Relaxed crystal structures

Ti4Ag (I4/mmm), no spin, relaxed in r2SCAN:
{"group": "I4/mmm", "cell": {"a": 2.91, "c": 20.284}, "sites": [["Ag", "2a", 0, 0, 0], ["Ti", "4e", 0, 0, 0.3984], ["Ti", "4e", 0, 0, 0.1981]]}

Ti6PdAg2 (I4/mmm), relaxed in r2SCAN:
{"group": "I4/mmm", "cell": {"a": 2.933, "c": 34.993}, "sites": [["Pd", "2a", 0, 0, 0], ["Ti", "4e", 0, 0, 0.4472], ["Ti", "4e", 0, 0, 0.1065], ["Ag", "4e", 0, 0, 0.3353], ["Ti", "4e", 0, 0, 0.2234]]}

Ti6Ag2Zn (I4/mmm), no spin, relaxed in r2SCAN:
{"group": "I4/mmm", "cell": {"a": 2.964, "c": 34.314}, "sites": [["Zn", "2a", 0, 0, 0], ["Ti", "4e", 0, 0, 0.4485], ["Ti", "4e", 0, 0, 0.1059], ["Ag", "4e", 0, 0, 0.3357], ["Ti", "4e", 0, 0, 0.2231]]}

MgTi2Ag2 (I4/mmm), relaxed in r2SCAN:
{"group": "I4/mmm", "cell": {"a": 2.945, "c": 20.11}, "sites": [["Mg", "2a", 0, 0, 0], ["Ag", "4e", 0, 0, 0.4], ["Ti", "4e", 0, 0, 0.2034]]}

Ti2Ag3 (I4/mmm), no spin, relaxed in r2SCAN:
{"group": "I4/mmm", "cell": {"a": 2.863, "c": 20.959}, "sites": [["Ag", "2a", 0, 0, 0], ["Ag", "4e", 0, 0, 0.3991], ["Ti", "4e", 0, 0, 0.2042]]}

CuAgZn2 (I4/mmm), relaxed in r2SCAN:
{"group": "I4/mmm", "cell": {"a": 4.357, "c": 11.838}, "sites": [["Ag", "4e", 0, 0, 0.1276], ["Cu", "4e", 0, 0, 0.3794], ["Zn", "4c", 0, 0.5, 0], ["Zn", "4d", 0, 0.5, 0.25]]}

Ti6Ag2In (I4/mmm), no spin, relaxed in r2SCAN:
{"group": "I4/mmm", "cell": {"a": 2.93, "c": 36.892}, "sites": [["In", "2a", 0, 0, 0], ["Ti", "4e", 0, 0, 0.4383], ["Ti", "4e", 0, 0, 0.1134], ["Ag", "4e", 0, 0, 0.3309], ["Ti", "4e", 0, 0, 0.2248]]}

Zr2Ti4Ag3 (I4/mmm), relaxed in r2SCAN:
{"group": "I4/mmm", "cell": {"a": 3.048, "c": 35.551}, "sites": [["Ag", "2a", 0, 0, 0], ["Ti", "4e", 0, 0, 0.446], ["Ti", "4e", 0, 0, 0.1038], ["Ag", "4e", 0, 0, 0.3444], ["Zr", "4e", 0, 0, 0.2179]]}
